Relaxed surfaces of LaCuO3 (Ibca)

Miller indices refer to the conventional cell with roughly a = 5.5 Å, b = 6.0 Å, c = 17.0 Å. A slab's termination, or an adsorbate's site, needn't be the most stable one. Unless it was free, the lattice is the bulk crystal's, which may come from another functional.

A (012) slab (20 Cu, 20 La and 60 O atoms), relaxed in r2SCAN+U:
100
Lattice="5.4869 0 0 0 20.8491 0 0 0 26.9299" pbc="T T F"
O 1.475 8.029 7.977
O 4.163 8.044 8.012
O 1.324 18.469 8.012
O 4.012 18.453 7.977
Cu 0.073 6.912 8.401
La 2.725 10.288 8.402
Cu 5.414 17.337 8.401
La 2.762 20.713 8.402
Cu 2.82 6.889 8.456
Cu 2.667 17.314 8.456
O 4.062 1.632 8.742
O 1.424 12.057 8.742
O 1.429 1.63 8.766
O 4.058 12.055 8.766
O 1.425 5.753 8.89
O 4.208 5.757 8.92
O 1.279 16.182 8.92
O 4.062 16.177 8.89
La 2.746 3.539 9.124
La 2.741 13.963 9.124
O 1.238 9.709 10.463
O 3.945 9.734 10.51
O 4.249 20.134 10.463
O 1.542 20.159 10.51
La 0.002 1.569 10.58
La 5.485 11.994 10.58
O 1.38 3.509 11.04
O 4.099 3.486 11.033
Cu 2.59 8.62 11.043
Cu 5.332 8.63 11.009
O 1.388 13.91 11.033
O 4.107 13.934 11.04
Cu 2.897 19.044 11.043
Cu 0.155 19.054 11.009
La 5.465 5.354 11.454
La 0.022 15.779 11.454
O 3.966 7.538 11.581
O 1.219 7.558 11.594
O 1.521 17.963 11.581
O 4.268 17.982 11.594
O 1.138 1.104 12.916
O 3.888 1.081 12.884
O 1.599 11.506 12.884
O 4.349 11.529 12.916
La 2.726 3.359 13.007
La 2.761 13.784 13.007
Cu 2.508 0.012 13.465
Cu 5.254 0.012 13.465
O 1.358 5.242 13.468
O 4.129 5.206 13.462
Cu 0.233 10.436 13.465
Cu 2.979 10.436 13.465
O 1.358 15.631 13.462
O 4.129 15.667 13.468
La 2.761 7.089 13.923
La 2.726 17.513 13.923
O 4.349 9.344 14.013
O 1.599 9.367 14.046
O 1.138 19.769 14.013
O 3.888 19.792 14.046
O 1.521 2.91 15.349
O 4.268 2.891 15.336
O 1.219 13.315 15.336
O 3.966 13.335 15.349
La 0.022 5.094 15.476
La 5.465 15.518 15.476
Cu 0.155 1.819 15.921
Cu 2.897 1.828 15.887
O 4.107 6.939 15.89
O 1.388 6.962 15.897
Cu 5.332 12.243 15.921
Cu 2.59 12.253 15.887
O 1.38 17.364 15.89
O 4.099 17.387 15.897
La 5.485 8.879 16.35
La 0.002 19.304 16.35
O 1.542 0.714 16.419
O 3.945 11.138 16.419
O 4.249 0.739 16.467
O 1.238 11.164 16.467
La 2.741 6.91 17.806
La 2.746 17.334 17.806
O 1.279 4.691 18.01
O 4.062 4.695 18.04
O 1.425 15.12 18.04
O 4.208 15.116 18.01
O 1.424 8.816 18.188
O 4.058 8.818 18.164
O 1.429 19.243 18.164
O 4.062 19.241 18.188
La 2.762 0.16 18.528
Cu 5.414 3.536 18.529
Cu 2.667 3.559 18.473
La 2.725 10.585 18.528
Cu 0.073 13.961 18.529
Cu 2.82 13.983 18.473
O 1.324 2.404 18.918
O 4.163 12.829 18.918
O 4.012 2.42 18.953
O 1.475 12.844 18.953

A (011) slab (8 Cu, 8 La and 24 O atoms), relaxed in r2SCAN+U:
40
Lattice="5.4869 0 0 2.7434 9.0245 0 0 0 26.9463" pbc="T T F"
O 1.542 0.265 8.144
La 5.616 1.673 8.935
O 4.009 6.124 8.998
O 6.704 6.144 8.99
Cu 2.619 4.962 9.124
Cu 5.36 4.927 9.18
O 3.971 3.715 9.314
O 1.277 3.73 9.359
La 5.343 8.193 9.713
O 4.112 0.867 10.539
O 1.346 1 10.811
La 2.792 2.65 11.586
O 4.384 7.185 11.84
O 7.127 7.157 11.822
Cu 5.759 5.973 12.048
Cu 3.017 5.971 12.054
O 1.635 4.784 12.316
O 4.392 4.765 12.269
La 5.469 0.298 12.562
O 4.105 1.988 13.414
O 1.382 2.035 13.533
La 5.505 3.725 14.384
O 6.596 8.264 14.631
O 3.838 8.282 14.677
Cu 2.471 7.074 14.899
Cu 5.213 7.077 14.892
O 3.846 5.863 15.106
O 6.59 5.891 15.125
La 2.695 1.374 15.36
O 4.14 3.023 16.136
O 1.375 3.156 16.408
La 2.887 4.854 17.233
O 1.515 0.308 17.632
O 4.21 0.293 17.587
Cu 2.871 8.121 17.766
Cu 5.611 8.086 17.823
O 4.222 6.924 17.949
La 5.358 2.35 18.011
O 7.014 6.903 17.956
O 3.945 3.758 18.803

A (010) slab (16 Cu, 16 La and 48 O atoms), relaxed in r2SCAN+U:
80
Lattice="5.4869 0 0 0 17.0136 0 0 0 27.749" pbc="T T F"
Cu 2.955 4.207 7.938
Cu 0.212 4.3 7.938
O 1.54 3.048 8.005
O 4.367 3.037 7.966
O 1.623 5.47 7.966
O 4.284 5.459 8.005
O 3.906 8.717 8.275
O 1.163 16.803 8.275
La 0.164 1.466 9.343
La 2.907 7.041 9.343
La 5.36 9.672 9.482
La 2.617 15.848 9.482
O 1.399 11.533 10.478
O 4.134 11.537 10.535
Cu 0.021 12.766 10.539
Cu 2.765 12.754 10.539
O 1.391 13.983 10.535
O 4.142 13.988 10.478
O 4.127 0.094 10.748
O 1.384 8.412 10.748
O 1.416 0.048 11.038
O 3.977 3.043 11.015
Cu 2.601 4.252 11.012
Cu 5.344 4.254 11.012
O 1.233 5.464 11.015
O 4.159 8.459 11.038
O 1.23 3.027 11.058
O 3.973 5.48 11.058
La 2.698 9.716 12.313
La 5.442 15.804 12.313
La 2.77 1.32 12.437
La 0.026 7.187 12.437
O 1.142 11.536 13.632
O 3.885 13.984 13.632
O 3.895 11.543 13.663
Cu 2.516 12.758 13.651
Cu 5.26 12.762 13.651
O 1.152 13.977 13.663
O 4.129 0.004 13.819
O 1.385 8.503 13.819
O 4.102 8.511 13.93
O 1.358 17.009 13.93
O 1.602 3.03 14.117
O 4.335 3.037 14.086
Cu 0.227 4.251 14.098
Cu 2.971 4.255 14.098
O 1.592 5.47 14.086
O 4.345 5.477 14.117
La 5.461 9.827 15.312
La 2.717 15.694 15.312
La 0.045 1.209 15.436
La 2.788 7.297 15.436
O 1.328 8.555 16.711
O 1.513 11.533 16.691
O 4.254 11.549 16.734
Cu 0.143 12.759 16.737
Cu 2.886 12.761 16.737
O 1.51 13.971 16.734
O 4.257 13.987 16.691
O 4.071 16.966 16.711
O 4.103 8.601 17.001
O 1.36 16.919 17.001
O 4.096 3.03 17.214
Cu 5.466 4.248 17.21
Cu 2.722 4.259 17.21
O 1.352 5.476 17.214
O 1.345 3.026 17.271
O 4.088 5.481 17.271
La 2.87 1.166 18.267
La 0.127 7.341 18.267
La 2.579 9.973 18.406
La 5.323 15.547 18.406
O 4.324 0.211 19.474
O 1.581 8.296 19.474
O 1.203 11.555 19.744
O 3.947 13.966 19.744
O 3.863 11.544 19.783
Cu 5.275 12.714 19.811
Cu 2.532 12.807 19.811
O 1.12 13.977 19.783
